Relaxed surfaces of GeAs2O7 (P-1)

Miller indices refer to the conventional cell with roughly a = 8.0 Å, b = 7.0 Å, c = 4.8 Å, alpha = 106.6°, beta = 87.1°, gamma = 88.8°. A slab's termination, or an adsorbate's site, needn't be the most stable one. Unless it was free, the lattice is the bulk crystal's, which may come from another functional.

A (011) slab (12 As, 6 Ge and 42 O atoms), relaxed in r2SCAN+rVV10:
60
Lattice="7.8667 0 0 0.1212 9.4278 0 0 0 24.1167" pbc="T T F"
O 2.096 3.704 5.935
O 3.257 7.319 6.697
As 2.456 4.03 7.454
O 4.132 4.701 7.623
As 2.393 7.985 7.864
O 0.696 7.621 7.959
O 2.374 0.264 8.105
O 1.507 5.125 8.356
O 2.548 2.738 8.606
O 6.789 4.591 8.56
O 5.039 9.391 8.637
Ge 7.879 6.091 8.722
Ge 3.669 1.333 8.843
O 6.273 7.03 8.847
O 5.167 2.48 8.886
As 5.16 4.186 8.905
O 2.924 7.367 9.484
As 6.011 8.483 9.649
O 4.576 4.948 10.28
O 7.386 9.212 10.255
O 0.5 6.293 10.47
O 3.434 1.112 10.602
As 1.966 7.068 10.866
O 5.004 8.045 11.007
O 0.774 1.609 11.456
O 2.545 3.646 11.496
As 2.395 1.989 11.596
O 1.685 8.521 11.66
O 2.884 6.207 11.96
Ge 0 0 12.058
Ge 3.994 4.714 12.058
O 5.104 3.221 12.156
O 6.303 0.907 12.457
As 5.593 7.439 12.521
O 5.443 5.782 12.621
O 7.214 7.819 12.66
O 2.984 1.383 13.11
As 6.022 2.359 13.251
O 4.554 8.316 13.514
O 7.487 3.135 13.647
O 3.412 4.48 13.836
O 0.602 0.216 13.861
As 1.977 0.945 14.467
O 5.064 2.061 14.633
As 2.828 5.242 15.212
O 2.821 6.948 15.23
O 1.715 2.398 15.27
Ge 4.319 8.095 15.274
Ge 0.109 3.337 15.395
O 2.949 0.037 15.48
O 5.44 6.689 15.51
O 1.198 4.837 15.557
O 6.481 4.302 15.761
O 5.613 9.163 16.012
O 7.292 1.807 16.157
As 5.595 1.443 16.253
O 3.856 4.726 16.494
As 5.532 5.397 16.663
O 4.731 2.109 17.419
O 5.892 5.723 18.182
